Relaxed structures: YSc2

In YSc2, every Sc atom was replaced by Ti, Zr or Hf. Each began in the structure of YSc2, and the atoms and the lattice relaxed within its symmetry.

YSc2 (R-3m), relaxed in r2SCAN (our DFT code):
{"group": "R-3m", "cell": {"a": 3.42, "c": 24.403}, "sites": [["Sc", "6c", 0, 0, 0.2184], ["Y", "3a", 0, 0, 0]]}

YSc2 (R-3m), relaxed in optPBE-vdW (VASP):
{"group": "R-3m", "cell": {"a": 3.395, "c": 24.216}, "sites": [["Sc", "6c", 0, 0, 0.2186], ["Y", "3a", 0, 0, 0]]}

YSc2 (R-3m), relaxed in optB86b-vdW (VASP):
{"group": "R-3m", "cell": {"a": 3.362, "c": 23.993}, "sites": [["Sc", "6c", 0, 0, 0.2188], ["Y", "3a", 0, 0, 0]]}

YSc2 (R-3m), relaxed in rSCAN (VASP):
{"group": "R-3m", "cell": {"a": 3.415, "c": 24.331}, "sites": [["Sc", "6c", 0, 0, 0.2183], ["Y", "3a", 0, 0, 0]]}

YSc2 (R-3m), relaxed in HSE06 (our DFT code):
{"group": "R-3m", "cell": {"a": 3.435, "c": 24.575}, "sites": [["Sc", "6c", 0, 0, 0.2177], ["Y", "3a", 0, 0, 0]]}

YSc2 (R-3m), relaxed in HISS+SOC (our DFT code):
{"group": "R-3m", "cell": {"a": 3.452, "c": 24.899}, "sites": [["Sc", "6c", 0, 0, 0.2174], ["Y", "3a", 0, 0, 0]]}

YTi2 (R-3m), relaxed in PBEsol (our DFT code):
{"group": "R-3m", "cell": {"a": 3.112, "c": 22.208}, "sites": [["Ti", "6c", 0, 0, 0.2138], ["Y", "3a", 0, 0, 0]]}

YTi2 (R-3m), relaxed in optPBE-vdW (VASP):
{"group": "R-3m", "cell": {"a": 3.162, "c": 22.459}, "sites": [["Ti", "6c", 0, 0, 0.2137], ["Y", "3a", 0, 0, 0]]}

YTi2 (R-3m), relaxed in optB86b-vdW (VASP):
{"group": "R-3m", "cell": {"a": 3.13, "c": 22.266}, "sites": [["Ti", "6c", 0, 0, 0.2139], ["Y", "3a", 0, 0, 0]]}

YTi2 (R-3m), relaxed in rSCAN (VASP):
{"group": "R-3m", "cell": {"a": 3.157, "c": 22.544}, "sites": [["Ti", "6c", 0, 0, 0.2135], ["Y", "3a", 0, 0, 0]]}

YTi2 (R-3m), relaxed in HSE06 (our DFT code):
{"group": "R-3m", "cell": {"a": 3.148, "c": 22.684}, "sites": [["Ti", "6c", 0, 0, 0.2131], ["Y", "3a", 0, 0, 0]]}

YTi2 (R-3m), relaxed in HISS+SOC (our DFT code):
{"group": "R-3m", "cell": {"a": 3.142, "c": 22.737}, "sites": [["Ti", "6c", 0, 0, 0.213], ["Y", "3a", 0, 0, 0]]}

YZr2 (R-3m), relaxed in r2SCAN (our DFT code):
{"group": "R-3m", "cell": {"a": 3.358, "c": 24.181}, "sites": [["Y", "3a", 0, 0, 0], ["Zr", "6c", 0, 0, 0.217]]}

YZr2 (R-3m), relaxed in optPBE-vdW (VASP):
{"group": "R-3m", "cell": {"a": 3.338, "c": 24.171}, "sites": [["Y", "3a", 0, 0, 0], ["Zr", "6c", 0, 0, 0.2175]]}

YZr2 (R-3m), relaxed in optB86b-vdW (VASP):
{"group": "R-3m", "cell": {"a": 3.302, "c": 23.952}, "sites": [["Y", "3a", 0, 0, 0], ["Zr", "6c", 0, 0, 0.2177]]}

YZr2 (R-3m), relaxed in rSCAN (VASP):
{"group": "R-3m", "cell": {"a": 3.353, "c": 24.14}, "sites": [["Y", "3a", 0, 0, 0], ["Zr", "6c", 0, 0, 0.217]]}

YZr2 (R-3m), relaxed in HSE06 (our DFT code):
{"group": "R-3m", "cell": {"a": 3.366, "c": 24.214}, "sites": [["Y", "3a", 0, 0, 0], ["Zr", "6c", 0, 0, 0.2165]]}

YZr2 (R-3m), relaxed in HISS+SOC (our DFT code):
{"group": "R-3m", "cell": {"a": 3.375, "c": 24.388}, "sites": [["Y", "3a", 0, 0, 0], ["Zr", "6c", 0, 0, 0.2162]]}

YHf2 (R-3m), relaxed in r2SCAN (our DFT code):
{"group": "R-3m", "cell": {"a": 3.313, "c": 23.971}, "sites": [["Hf", "6c", 0, 0, 0.2161], ["Y", "3a", 0, 0, 0]]}

YHf2 (R-3m), relaxed in optPBE-vdW (VASP):
{"group": "R-3m", "cell": {"a": 3.309, "c": 23.91}, "sites": [["Hf", "6c", 0, 0, 0.2165], ["Y", "3a", 0, 0, 0]]}

YHf2 (R-3m), relaxed in optB86b-vdW (VASP):
{"group": "R-3m", "cell": {"a": 3.276, "c": 23.685}, "sites": [["Hf", "6c", 0, 0, 0.2166], ["Y", "3a", 0, 0, 0]]}

YHf2 (R-3m), relaxed in rSCAN (VASP):
{"group": "R-3m", "cell": {"a": 3.306, "c": 23.909}, "sites": [["Hf", "6c", 0, 0, 0.216], ["Y", "3a", 0, 0, 0]]}

YHf2 (R-3m), relaxed in HSE06 (our DFT code):
{"group": "R-3m", "cell": {"a": 3.329, "c": 24.17}, "sites": [["Hf", "6c", 0, 0, 0.216], ["Y", "3a", 0, 0, 0]]}

YHf2 (R-3m), relaxed in HISS+SOC (our DFT code):
{"group": "R-3m", "cell": {"a": 3.331, "c": 24.19}, "sites": [["Hf", "6c", 0, 0, 0.2159], ["Y", "3a", 0, 0, 0]]}

YTi2 (R-3m), held on the lattice of YSc2, relaxed in r2SCAN (our DFT code):
{"group": "R-3m", "cell": {"a": 3.42, "c": 24.406}, "sites": [["Ti", "6c", 0, 0, 0.2109], ["Y", "3a", 0, 0, 0]]}

YTi2 (R-3m), held on the lattice of YSc2, relaxed in PBEsol (our DFT code):
{"group": "R-3m", "cell": {"a": 3.35, "c": 23.93}, "sites": [["Ti", "6c", 0, 0, 0.211], ["Y", "3a", 0, 0, 0]]}

YTi2 (R-3m), held on the lattice of YSc2, relaxed in optPBE-vdW (VASP):
{"group": "R-3m", "cell": {"a": 3.395, "c": 24.218}, "sites": [["Ti", "6c", 0, 0, 0.2109], ["Y", "3a", 0, 0, 0]]}

YTi2 (R-3m), held on the lattice of YSc2, relaxed in optB86b-vdW (VASP):
{"group": "R-3m", "cell": {"a": 3.362, "c": 23.994}, "sites": [["Ti", "6c", 0, 0, 0.2112], ["Y", "3a", 0, 0, 0]]}

YTi2 (R-3m), held on the lattice of YSc2, relaxed in rSCAN (VASP):
{"group": "R-3m", "cell": {"a": 3.415, "c": 24.335}, "sites": [["Ti", "6c", 0, 0, 0.2108], ["Y", "3a", 0, 0, 0]]}

YTi2 (R-3m), held on the lattice of YSc2, relaxed in HSE06 (our DFT code):
{"group": "R-3m", "cell": {"a": 3.435, "c": 24.573}, "sites": [["Ti", "6c", 0, 0, 0.2102], ["Y", "3a", 0, 0, 0]]}

YTi2 (R-3m), held on the lattice of YSc2, relaxed in HISS+SOC (our DFT code):
{"group": "R-3m", "cell": {"a": 3.452, "c": 24.899}, "sites": [["Ti", "6c", 0, 0, 0.2096], ["Y", "3a", 0, 0, 0]]}
